Relaxed point defects in ZnBe2Te3 (Cc)

Each is one defect in a periodic cell, named by the atoms that it adds and removes. Nearby atoms may have rearranged, and its site needn't be the most stable one. Unless it was free, the lattice is the bulk crystal's, which may come from another functional.

Be in place of one Te atom (Be17Te23Zn8, charge +3, atomic moments summing to 0.4 μB), relaxed in r2SCAN:
48
Lattice="-5.89 6.1677 6.705 -5.89 -6.1677 6.705 8.3248 6.1677 6.7004" pbc="T T T"
Zn -1.46 -1.535 3.451
Be 1.712 2.965 4.286
Te -4.706 -2.975 5.844
Te -4.868 0.969 5.783
Te -1.133 3.171 5.851
Te -4.674 4.934 5.941
Te 2.373 4.958 5.898
Te -1.162 -1.167 5.957
Be 4.751 5.055 6.644
Zn -2.426 1.02 6.654
Be -2.384 5.164 6.706
Be 1.15 3 6.773
Te -6.016 -1.01 9.124
Te -5.798 2.899 9.148
Te 4.599 5.127 9.104
Te -2.244 -3.18 9.183
Te 1.246 2.932 9.194
Te -2.5 5.17 9.158
Te -2.276 1.186 9.263
Te 1.253 7.288 9.269
Zn -3.537 -0.932 9.935
Be -7.103 1.021 10.048
Be 0.027 0.977 10.027
Be 3.553 3.088 10.04
Zn 0.017 5.108 10.026
Be 3.565 7.166 10.044
Be -3.529 3.129 10.075
Be -3.311 7.189 10.141
Be -7.204 -2.771 10.181
Te -7.204 0.998 12.506
Te -0.117 0.963 12.497
Te -3.439 3.172 12.519
Te 0.122 9.339 12.508
Te 0.056 4.978 12.628
Te -3.601 7.127 12.558
Zn 2.401 0.966 12.911
Zn -4.76 1.091 13.374
Be -8.303 3.003 13.368
Be -1.134 3.016 13.404
Be -4.745 5.021 13.407
Be 2.352 5.121 13.356
Zn -1.052 7.198 13.405
Be 2.398 9.154 13.389
Te -1.002 2.871 15.869
Te -4.745 5.128 15.85
Te -1.091 7.296 16.001
Zn -2.254 5.054 16.706
Be -5.772 3.119 16.772

Be in place of one Te atom (Be17Te23Zn8, charge -1, atomic moments summing to 0.5 μB), loosely relaxed in r2SCAN:
48
Lattice="-5.89 6.1677 6.705 -5.89 -6.1677 6.705 8.3248 6.1677 6.7004" pbc="T T T"
Zn 0.827 0.976 1.102
Zn -1.113 -0.487 3.193
Be 0.313 1.242 3.275
Be -1.158 2.963 3.367
Te 2.084 1.029 5.519
Te -4.857 1.002 5.848
Te -1.146 3.168 5.828
Te -1.169 -1.14 5.871
Te 2.4 5.012 5.94
Te -4.718 -3.078 5.956
Te -4.725 5.09 6.041
Be -2.36 -3.084 6.649
Zn -2.368 1.01 6.737
Be 1.161 3.04 6.669
Be -2.371 5.105 6.653
Be 4.725 5.199 6.715
Be -5.905 3.048 6.764
Te -2.166 -3.136 9.119
Te -2.356 5.113 9.114
Te -6.024 -1.062 9.184
Te 1.301 2.914 9.169
Te -5.89 3.066 9.212
Te 4.664 5.15 9.209
Te -2.301 1.152 9.349
Te 1.26 7.329 9.286
Be -3.437 7.23 9.637
Zn -3.537 -1.069 10.025
Be -7.066 1.05 9.99
Be -3.57 3.138 10.032
Zn 0.1 5.089 10.026
Be 3.598 3.083 10.112
Be 3.567 7.173 10.07
Be 0.023 1.019 10.156
Te -7.196 1.01 12.473
Te -3.467 3.215 12.515
Te 0.087 9.406 12.514
Te 0.045 0.999 12.623
Te 0.052 4.994 12.647
Zn -1.19 7.236 13.246
Be -4.765 5.145 13.333
Zn -4.719 1.06 13.359
Be -1.149 2.969 13.406
Be 2.403 5.103 13.431
Te -4.737 5.204 15.832
Te -1.052 2.929 15.918
Te -1.099 7.315 15.922
Be -5.794 3.178 16.741
Zn -2.274 5.13 16.778

Be in place of one Te atom (Be17Te23Zn8, charge -3, atomic moments summing to 0.5 μB), loosely relaxed in r2SCAN:
48
Lattice="-5.89 6.1677 6.705 -5.89 -6.1677 6.705 8.3248 6.1677 6.7004" pbc="T T T"
Zn 0.574 0.817 1.158
Zn -0.934 -0.529 2.954
Be 0.119 1.38 3.136
Be -1.114 3.004 3.32
Te -1.126 -1.149 5.817
Te -4.825 0.99 5.812
Te -1.132 3.226 5.838
Te -4.702 -3.059 5.905
Te 2.411 5.002 5.933
Te -4.691 5.048 5.996
Be -2.36 -3.051 6.673
Be -5.882 -1.077 6.713
Zn -2.307 1.018 6.66
Be -5.866 3.03 6.729
Be 1.172 3.017 6.691
Be -2.364 5.105 6.719
Be 4.738 5.194 6.703
Te -2.224 -3.184 9.154
Te -6.019 -1.027 9.177
Te 1.288 2.935 9.189
Te -5.866 3.006 9.188
Te 4.681 5.146 9.169
Te -2.419 5.167 9.174
Te -2.305 1.15 9.305
Te 1.26 7.323 9.297
Be -3.681 7.236 9.759
Zn -3.544 -1.082 10.007
Be -7.04 1.04 10.02
Be -3.559 3.137 10.024
Zn 0.047 5.094 10.041
Be 3.599 7.17 10.034
Be 0.003 1.021 10.134
Be 3.61 3.15 10.127
Te -3.647 7.196 12.399
Te -7.178 1.019 12.51
Te -3.456 3.216 12.519
Te 0.108 9.379 12.537
Te 0.029 1.003 12.58
Te 0.084 5.005 12.664
Zn -4.702 1.051 13.366
Be -1.127 2.977 13.405
Be -4.743 5.176 13.357
Zn -1.193 7.223 13.381
Te -1.051 2.954 15.893
Te -4.765 5.18 15.855
Te -1.066 7.332 16.012
Be -5.844 3.157 16.758
Zn -2.274 5.11 16.768

One interstitial Be atom (Be33Te48Zn16, charge +2), relaxed in r2SCAN:
97
Lattice="4.6726 0 -13.4077 -14.2148 0 0.0046 -7.1074 12.3354 0.0023" pbc="T T T"
Be -8.413 11.345 -11.678
Te -13.206 11.323 -10.951
Te -5.917 2.963 -10.936
Te 1.21 2.972 -10.935
Te -9.62 5.169 -10.936
Te -2.506 5.155 -10.946
Te -9.439 9.148 -10.949
Te -2.34 9.103 -10.943
Te -6.029 11.325 -10.938
Te -2.355 1.11 -10.82
Te -9.466 1.178 -10.81
Te -13.039 7.314 -10.802
Te -5.91 7.303 -10.807
Be -7.144 1.032 -10.042
Be 0.008 1.071 -10.016
Be -10.699 3.146 -10.027
Be -3.674 3.243 -10.013
Zn -7.154 5.113 -10.029
Zn -0.043 5.103 -10.027
Be -10.785 7.093 -9.984
Be -3.593 7.184 -10.038
Be -14.245 9.292 -10.034
Be -7.086 9.251 -10.004
Zn -10.807 11.259 -9.984
Zn -3.371 11.276 -9.98
Te -7.245 1.013 -7.586
Te -0.132 1.014 -7.583
Te -10.623 3.215 -7.569
Te -3.514 3.207 -7.579
Te -10.791 7.189 -7.56
Te -3.679 7.182 -7.587
Te -14.178 9.385 -7.571
Te -7.067 9.371 -7.565
Te -14.193 5.027 -7.426
Te -7.082 5.016 -7.432
Te -17.759 11.193 -7.41
Te -10.637 11.194 -7.416
Zn -11.872 1.081 -6.697
Zn -4.776 1.076 -6.713
Be -8.309 3.04 -6.694
Be -1.194 3.046 -6.698
Be -11.869 5.14 -6.688
Be -4.757 5.154 -6.701
Zn -15.416 7.237 -6.704
Zn -8.302 7.211 -6.701
Be -11.873 9.212 -6.69
Be -4.749 9.19 -6.691
Be -15.419 11.314 -6.699
Be -8.3 11.31 -6.699
Te -8.238 2.966 -4.225
Te -1.127 2.964 -4.231
Te -11.954 5.162 -4.229
Te -4.847 5.163 -4.24
Te -11.787 9.128 -4.209
Te -4.686 9.125 -4.223
Te -15.544 11.328 -4.228
Te -8.392 11.324 -4.238
Te -11.814 1.156 -4.09
Te -4.682 1.18 -4.095
Te -15.36 7.312 -4.093
Te -8.252 7.317 -4.094
Zn -13.043 11.314 -3.566
Be -9.491 1.047 -3.365
Be -2.347 1.024 -3.367
Be -5.93 3.153 -3.362
Zn -9.474 5.112 -3.364
Zn -2.369 5.103 -3.366
Be -13.042 7.187 -3.356
Be -5.927 7.192 -3.355
Be -16.587 9.278 -3.352
Be -9.458 9.303 -3.359
Zn -5.915 11.276 -3.363
Be -13.029 3.141 -3.348
Te -9.602 1.013 -0.895
Te -2.449 1.021 -0.898
Te -12.961 3.217 -0.871
Te -5.835 3.231 -0.884
Te -13.114 7.166 -0.889
Te -6.016 7.179 -0.886
Te -16.525 9.366 -0.875
Te -9.387 9.365 -0.885
Te -9.419 5.022 -0.75
Te -16.523 5.011 -0.748
Te -20.08 11.186 -0.744
Te -12.969 11.198 -0.744
Zn -7.148 1.148 -0.089
Be -14.223 9.154 -0.064
Be -10.572 11.311 -0.053
Zn -14.184 1.059 -0.019
Be -3.523 3.038 -0.001
Be -10.65 3.055 -0.006
Be -14.208 5.144 -0.001
Be -7.101 5.154 -0.008
Zn -17.755 7.197 -0.013
Zn -10.634 7.223 -0.016
Be -7.074 9.206 -0.011
Be -17.759 11.302 -0.009

Te in place of one Zn atom (Be32Te49Zn15, charge +2), relaxed in r2SCAN:
96
Lattice="4.6726 0 -13.4077 -14.2148 0 0.0046 -7.1074 12.3354 0.0023" pbc="T T T"
Zn -2.438 1.066 -13.376
Be -5.887 3.055 -13.362
Be 1.068 3.115 -13.363
Be -2.436 5.135 -13.375
Be -9.59 5.241 -13.36
Zn -13.113 7.225 -13.381
Zn -6.005 7.222 -13.382
Be -2.484 9.097 -13.36
Be -9.545 9.214 -13.373
Be -6.053 11.231 -13.371
Be -13.001 11.295 -13.369
Te -5.894 2.982 -10.91
Te 1.18 2.979 -10.912
Te -9.628 5.18 -10.917
Te -2.523 5.152 -10.927
Te -9.465 9.127 -10.917
Te -2.351 9.093 -10.913
Te -13.162 11.314 -10.928
Te -6.103 11.32 -10.927
Te -2.369 1.15 -10.779
Te -13.034 7.321 -10.78
Te -5.93 7.314 -10.78
Te -9.468 1.131 -10.556
Be -7.037 1.023 -10.03
Be -0.05 1.033 -10.039
Be -3.573 3.133 -10.031
Be -10.747 3.208 -10.027
Zn -7.151 5.124 -10.024
Zn -0.06 5.138 -10.033
Be -10.714 7.211 -10.031
Be -3.609 7.169 -10.036
Be -14.246 9.296 -10.033
Be -7.159 9.283 -10.034
Zn -3.663 11.155 -10.013
Zn -10.682 11.273 -10.045
Te -7.248 1.016 -7.571
Te -0.153 1.018 -7.582
Te -10.637 3.211 -7.562
Te -3.526 3.216 -7.569
Te -10.805 7.191 -7.577
Te -3.698 7.173 -7.581
Te -14.187 9.376 -7.573
Te -7.078 9.375 -7.573
Te -14.207 5.034 -7.431
Te -7.1 5.031 -7.427
Te -17.762 11.193 -7.412
Te -10.648 11.185 -7.441
Zn -11.904 1.07 -6.7
Zn -4.744 1.06 -6.73
Be -1.21 3.05 -6.71
Be -8.313 3.053 -6.691
Be -4.773 5.144 -6.697
Be -11.885 5.165 -6.715
Zn -15.438 7.241 -6.705
Zn -8.33 7.242 -6.706
Be -11.875 9.21 -6.693
Be -4.769 9.19 -6.709
Be -15.425 11.3 -6.696
Be -8.322 11.308 -6.715
Te -8.255 2.96 -4.218
Te -1.153 2.979 -4.228
Te -11.957 5.177 -4.248
Te -4.877 5.154 -4.233
Te -11.807 9.128 -4.22
Te -4.682 9.106 -4.237
Te -15.533 11.328 -4.229
Te -8.432 11.321 -4.241
Te -4.744 1.143 -4.112
Te -11.825 1.157 -4.08
Te -15.375 7.316 -4.092
Te -8.265 7.326 -4.092
Zn -5.939 11.261 -3.456
Be -2.399 1.031 -3.441
Be -13.044 3.156 -3.41
Zn -9.475 5.123 -3.361
Zn -2.41 5.132 -3.362
Be -13.055 7.201 -3.355
Be -5.947 7.186 -3.359
Zn -13.061 11.259 -3.355
Be -9.488 1.026 -3.345
Be -5.942 3.137 -3.35
Be -16.585 9.295 -3.347
Be -9.498 9.29 -3.346
Te -2.777 1.008 -0.965
Te -9.578 1.013 -0.873
Te -5.888 3.212 -0.869
Te -12.829 3.492 -0.929
Te -6.039 7.146 -0.888
Te -13.146 7.212 -0.881
Te -16.507 9.345 -0.868
Te -9.432 9.36 -0.865
Te -19.949 10.882 -0.822
Te -16.554 5.035 -0.736
Te -9.408 5.046 -0.74
Te -13.022 11.189 -0.738
Te -14.205 1.033 -0.029

Te in place of one Be atom (Be31Te49Zn16, charge +2), relaxed in r2SCAN:
96
Lattice="4.6726 0 -13.4077 -14.2148 0 0.0046 -7.1074 12.3354 0.0023" pbc="T T T"
Be -5.982 3.039 -13.402
Be -2.448 9.189 -13.404
Te 0.736 2.947 -11.101
Te -9.406 5.523 -11.073
Te -9.308 0.789 -10.94
Te -5.913 2.952 -10.926
Te -2.578 5.159 -10.939
Te -2.35 9.091 -10.929
Te -9.468 9.162 -10.934
Te -13.176 11.287 -10.939
Te -6.11 11.315 -10.944
Te -2.444 1.127 -10.798
Te -13.043 7.319 -10.797
Te -5.906 7.353 -10.795
Be -0.155 0.931 -10.03
Be -7.042 0.999 -10.005
Te -10.727 3.127 -10.032
Be -3.604 3.129 -10.025
Zn -7.004 5.13 -9.998
Zn -0.146 5.21 -10.004
Be -3.606 7.192 -10.032
Be -10.75 7.301 -10.008
Be -14.264 9.29 -10.023
Be -7.162 9.295 -10.022
Zn -3.696 11.122 -9.999
Zn -10.735 11.26 -10.01
Te -7.234 1.005 -7.57
Te -0.163 1.008 -7.582
Te -3.522 3.214 -7.568
Te -10.794 7.19 -7.565
Te -3.691 7.176 -7.579
Te -14.186 9.376 -7.564
Te -7.079 9.373 -7.563
Te -14.195 5.02 -7.417
Te -7.085 5.03 -7.41
Te -17.752 11.172 -7.412
Te -10.648 11.186 -7.422
Te -10.617 3.178 -7.087
Zn -4.747 1.066 -6.702
Be -1.216 3.041 -6.685
Be -4.748 5.148 -6.681
Zn -15.436 7.242 -6.693
Zn -8.318 7.239 -6.675
Be -11.877 9.217 -6.681
Be -4.767 9.185 -6.684
Be -15.416 11.304 -6.678
Be -8.326 11.295 -6.688
Zn -11.963 0.93 -6.597
Be -8.194 3.028 -6.604
Be -11.907 5.224 -6.614
Te -8.228 2.963 -4.163
Te -1.141 2.958 -4.22
Te -11.977 5.184 -4.174
Te -4.852 5.161 -4.226
Te -11.798 9.143 -4.222
Te -4.692 9.115 -4.222
Te -15.52 11.324 -4.222
Te -8.414 11.317 -4.231
Te -4.707 1.15 -4.096
Te -15.37 7.326 -4.088
Te -8.262 7.314 -4.074
Te -11.832 1.133 -4.017
Be -2.383 1.018 -3.376
Be -5.908 3.135 -3.358
Zn -2.368 5.115 -3.371
Be -13.052 7.236 -3.358
Zn -5.948 11.238 -3.362
Zn -13.037 11.286 -3.36
Be -9.484 1.012 -3.335
Be -13.054 3.138 -3.343
Zn -9.486 5.123 -3.32
Be -5.935 7.188 -3.346
Be -16.595 9.3 -3.347
Be -9.487 9.297 -3.346
Te -9.604 1.01 -0.873
Te -2.499 1.003 -0.906
Te -12.974 3.22 -0.868
Te -5.915 3.211 -0.907
Te -13.136 7.23 -0.91
Te -6.045 7.174 -0.879
Te -16.533 9.376 -0.873
Te -9.424 9.381 -0.874
Te -16.554 5.032 -0.743
Te -9.454 5.031 -0.717
Te -20.087 11.148 -0.748
Te -12.997 11.204 -0.744
Zn -14.218 1.037 -0.168
Be -3.595 3.04 -0.138
Be -14.212 5.186 -0.116
Zn -7.135 1.053 -0.012
Be -7.124 5.152 0
Zn -17.788 7.242 -0.01
Zn -10.668 7.247 -0.004
Be -14.226 9.233 -0.006
Be -17.764 11.303 -0.001
Be -10.675 11.3 -0.009

One interstitial Zn atom (Be32Te48Zn17, charge +2), relaxed in r2SCAN:
97
Lattice="4.6726 0 -13.4077 -14.2148 0 0.0046 -7.1074 12.3354 0.0023" pbc="T T T"
Be -5.984 3.042 -13.397
Be 1.123 3.034 -13.402
Be -5.975 11.309 -13.4
Te -5.914 2.957 -10.92
Te 1.204 2.954 -10.924
Te -9.616 5.127 -10.937
Te -2.537 5.159 -10.937
Te -9.455 9.13 -10.922
Te -2.399 9.136 -10.93
Te -13.205 11.325 -10.939
Te -6.076 11.322 -10.929
Te -9.481 1.148 -10.788
Te -2.341 1.2 -10.818
Te -13.058 7.277 -10.817
Te -5.931 7.312 -10.794
Be -10.669 7.118 -10.072
Be -14.349 9.286 -10.073
Zn -10.652 11.401 -10.099
Be -0.021 1.017 -10.035
Be -7.174 1.063 -10.019
Be -10.704 3.119 -10.029
Be -3.612 3.145 -10.034
Zn -0.099 5.026 -10.014
Zn -7.139 5.106 -10.042
Be -3.61 7.188 -10.04
Be -7.098 9.301 -10.013
Zn -3.61 11.3 -10.031
Zn -11.881 9.267 -9.191
Te -7.266 1.032 -7.576
Te -0.137 1.002 -7.578
Te -10.642 3.204 -7.563
Te -3.524 3.206 -7.569
Te -10.768 7.157 -7.554
Te -3.703 7.176 -7.582
Te -7.055 9.377 -7.563
Te -14.226 9.347 -7.54
Te -14.206 4.985 -7.422
Te -7.092 5.018 -7.436
Te -17.75 11.195 -7.423
Te -10.659 11.205 -7.413
Zn -11.878 1.06 -6.671
Zn -4.823 1.128 -6.672
Be -1.219 3.006 -6.672
Be -8.333 3.057 -6.674
Be -11.908 5.092 -6.666
Be -4.767 5.139 -6.684
Zn -15.478 7.128 -6.657
Zn -8.241 7.234 -6.665
Be -4.739 9.208 -6.679
Be -8.267 11.297 -6.684
Be -15.444 11.365 -6.678
Be -11.869 9.197 -6.586
Te -8.246 2.955 -4.216
Te -1.14 2.951 -4.211
Te -11.969 5.152 -4.219
Te -4.864 5.153 -4.227
Te -11.806 9.132 -4.171
Te -4.689 9.123 -4.22
Te -15.525 11.327 -4.231
Te -8.409 11.32 -4.232
Te -11.814 1.148 -4.073
Te -4.703 1.144 -4.077
Te -15.369 7.306 -4.071
Te -8.265 7.307 -4.07
Zn -2.392 5.09 -3.353
Be -16.592 9.297 -3.364
Zn -5.922 11.272 -3.357
Be -9.491 1.028 -3.344
Be -2.375 1.019 -3.339
Be -13.041 3.123 -3.335
Be -5.932 3.13 -3.344
Zn -9.491 5.092 -3.346
Be -13.048 7.178 -3.333
Be -5.93 7.189 -3.347
Be -9.468 9.298 -3.335
Zn -13.063 11.298 -3.336
Te -9.588 1.015 -0.875
Te -2.474 1.012 -0.874
Te -12.967 3.21 -0.865
Te -5.858 3.208 -0.872
Te -13.134 7.18 -0.867
Te -6.037 7.179 -0.877
Te -16.519 9.378 -0.887
Te -9.41 9.377 -0.868
Te -16.534 5.012 -0.73
Te -9.428 5.019 -0.732
Te -20.09 11.196 -0.731
Te -12.98 11.189 -0.726
Zn -17.76 7.228 -0.091
Zn -14.212 1.074 0.001
Zn -7.108 1.064 -0.037
Be -14.207 5.141 -0.003
Be -7.102 5.135 0
Zn -10.644 7.231 -0.006
Be -14.216 9.209 -0.04
Be -7.096 9.213 -0.005
Be -17.759 11.303 -0.045
